Relaxed point defects in ThZr2N6Li6 (P-31m)

Each is one defect in a periodic cell, named by the atoms that it adds and removes. Nearby atoms may have rearranged, and its site needn't be the most stable one. Unless it was free, the lattice is the bulk crystal's, which may come from another functional.

One N vacancy (Li36N35Th6Zr12, net moment 1 μB), relaxed in r2SCAN:
89
Lattice="0 10.2738 0 8.8973 -5.1369 0 -8.8973 15.4106 -10.88" pbc="T T T"
Th -8.865 15.411 -10.861
Th -5.917 20.548 -10.87
Zr -2.933 11.99 -10.849
Zr -2.933 18.831 -10.849
N -1.039 12.067 -9.653
N -3.997 13.599 -9.662
N -0.882 15.411 -9.668
N -3.997 17.223 -9.662
N -6.961 18.738 -9.671
N -1.039 18.754 -9.653
N -3.843 20.548 -9.655
N -6.961 22.358 -9.671
Li -2.013 10.274 -8.753
Li -4.918 12.041 -8.755
Li -1.938 13.674 -8.752
Li -1.938 17.147 -8.752
Li -4.918 18.781 -8.755
Li 0.878 8.374 -8.677
Li 0.878 12.173 -8.677
Li -4.94 15.411 -8.725
Li 0.943 15.411 -8.75
Li 2.009 6.882 -7.559
Li -1.086 8.558 -7.553
Li -3.915 10.274 -7.567
Li -1.086 11.989 -7.553
Li -3.967 13.645 -7.568
Li 2.009 13.666 -7.559
Li -0.943 15.411 -7.574
Li -3.967 17.176 -7.568
Li 1.99 10.274 -7.529
N -2.086 10.274 -6.663
N -4.895 12.069 -6.661
N -1.932 13.608 -6.667
N -5.054 15.411 -6.669
N 0.892 15.411 -6.667
N -1.932 17.213 -6.667
N -4.895 18.752 -6.661
N 1.038 8.458 -6.645
N 1.038 12.089 -6.645
Zr 0.001 6.853 -5.457
Zr 0.001 13.694 -5.457
Th 2.966 5.137 -5.427
Zr -2.973 8.563 -5.42
Zr 2.963 8.564 -5.435
Th -0.003 10.274 -5.443
Zr -2.973 11.985 -5.42
Zr 2.963 11.983 -5.435
Th -2.967 15.411 -5.444
N 4.895 1.804 -4.22
N 1.924 3.341 -4.214
N -0.895 5.137 -4.22
N 5.051 5.137 -4.206
N 1.924 6.933 -4.214
N -1.041 8.481 -4.218
N 4.895 8.47 -4.22
N 2.077 10.274 -4.212
N -1.041 12.067 -4.218
Li 3.961 3.378 -3.304
Li 0.925 5.137 -3.329
Li -1.932 6.888 -3.312
Li 3.961 6.896 -3.304
Li 1.009 8.524 -3.312
Li -1.998 10.274 -3.307
Li 3.913 10.274 -3.301
Li 1.009 12.023 -3.312
Li -1.932 13.659 -3.312
Li 1.923 3.418 -2.155
Li 1.923 6.855 -2.155
Li 4.959 1.755 -2.143
Li -0.956 5.137 -2.142
Li 5.016 5.137 -2.129
Li -1.002 8.534 -2.123
Li 4.959 8.519 -2.143
Li 2.024 10.274 -2.11
Li -1.002 12.013 -2.123
N 6.971 -1.807 -1.226
N 3.879 0 -1.232
N 1.021 1.82 -1.233
N 6.971 1.807 -1.226
N 3.996 3.333 -1.248
N 0.894 5.137 -1.241
N 6.885 5.137 -1.209
N 3.996 6.941 -1.248
N 1.021 8.454 -1.233
Zr 2.982 1.781 -0.076
Zr 2.982 8.492 -0.076
Th 5.915 0 -0.001
Zr -0.002 3.436 -0.03
Zr -0.002 6.838 -0.03
